Relaxed structures: CoAl(110) on Al-ended Ti2AlC(0001) (211 MAX structure)

The metal film is strained to fit the substrate, and the learned potential PET-MAD placed it. DFT then relaxed the substrate's upper half and the film's two nearest planes, with the rest of the film rigid.

The substrate's slab alone (16 Al, 16 C and 32 Ti atoms), relaxed in r2SCAN+rVV10:
64
Lattice="4.5741 -2.6409 0 6.0988 10.5635 0 0 0 30.5944" pbc="T T F"
Ti 1.524 -0.88 5.5
Ti 4.574 -0.88 5.5
Ti 3.049 1.761 5.5
Ti 6.098 1.761 5.5
Ti 4.574 4.401 5.5
Ti 7.623 4.401 5.5
Ti 6.098 7.042 5.5
Ti 9.148 7.042 5.5
C -0.001 0 6.618
C 3.049 0 6.618
C 1.524 2.641 6.618
C 4.574 2.641 6.618
C 3.049 5.281 6.618
C 6.098 5.281 6.618
C 4.574 7.922 6.618
C 7.623 7.922 6.618
Ti 3.049 -1.761 7.792
Ti 1.524 0.88 7.792
Ti 4.573 0.88 7.792
Ti 3.049 3.52 7.792
Ti 6.098 3.52 7.792
Ti 4.573 6.161 7.792
Ti 7.623 6.161 7.792
Ti 6.098 8.802 7.792
Al 1.525 -0.88 10.059
Al 4.574 -0.88 10.059
Al 3.049 1.761 10.059
Al 6.099 1.761 10.059
Al 4.574 4.401 10.059
Al 7.624 4.401 10.059
Al 6.099 7.042 10.059
Al 9.148 7.042 10.059
Ti 3.049 -1.76 12.334
Ti 1.525 0.88 12.334
Ti 4.574 0.88 12.334
Ti 3.049 3.521 12.334
Ti 6.099 3.521 12.334
Ti 4.574 6.162 12.334
Ti 7.624 6.162 12.334
Ti 6.099 8.803 12.334
C 0 0 13.472
C 3.049 0 13.472
C 1.524 2.641 13.472
C 4.574 2.641 13.472
C 3.049 5.282 13.472
C 6.098 5.282 13.472
C 4.574 7.923 13.472
C 7.623 7.923 13.472
Ti 1.524 -0.88 14.634
Ti 4.574 -0.88 14.634
Ti 3.049 1.761 14.634
Ti 6.098 1.761 14.634
Ti 4.574 4.402 14.634
Ti 7.623 4.402 14.634
Ti 6.098 7.043 14.634
Ti 9.148 7.043 14.634
Al 3.049 -1.76 16.864
Al 1.524 0.88 16.864
Al 4.574 0.881 16.864
Al 3.049 3.521 16.864
Al 6.099 3.521 16.864
Al 4.574 6.162 16.864
Al 7.623 6.162 16.864
Al 6.098 8.803 16.864

The strained film alone (24 Al and 24 Co atoms), relaxed in r2SCAN+rVV10:
48
Lattice="4.5741 -2.6409 0 6.0988 10.5635 0 0 0 30.5944" pbc="T T F"
Al 3.543 -0.592 18.962
Al 1.256 0.728 18.962
Al 5.576 2.929 18.962
Al 3.289 4.249 18.962
Al 7.609 6.45 18.962
Al 5.322 7.771 18.962
Co 5.703 0.508 19.171
Co 3.416 1.828 19.171
Co 7.736 4.029 19.171
Co 5.449 5.35 19.171
Co 9.769 7.55 19.171
Co 7.482 8.871 19.171
Co 4.686 -1.253 21.113
Co 2.399 0.068 21.113
Al 4.559 1.168 21.109
Co 6.719 2.269 21.113
Al 2.272 2.489 21.109
Co 4.432 3.589 21.113
Al 6.592 4.689 21.109
Co 8.752 5.79 21.113
Al 4.305 6.01 21.109
Co 6.465 7.11 21.113
Al 8.625 8.21 21.109
Al 6.338 9.531 21.109
Al 3.542 -0.593 23.131
Co 5.702 0.508 23.131
Al 1.255 0.728 23.131
Co 3.415 1.828 23.131
Al 5.575 2.928 23.131
Co 7.735 4.029 23.131
Al 3.288 4.249 23.131
Co 5.448 5.349 23.131
Al 7.608 6.45 23.131
Co 9.768 7.55 23.131
Al 5.321 7.77 23.131
Co 7.481 8.87 23.131
Co 4.686 -1.253 25.123
Co 2.399 0.067 25.123
Al 4.559 1.168 25.123
Co 6.719 2.268 25.123
Al 2.272 2.488 25.123
Co 4.432 3.589 25.123
Al 6.592 4.689 25.123
Co 8.752 5.789 25.123
Al 4.305 6.009 25.123
Co 6.465 7.11 25.123
Al 8.625 8.21 25.123
Al 6.338 9.53 25.123
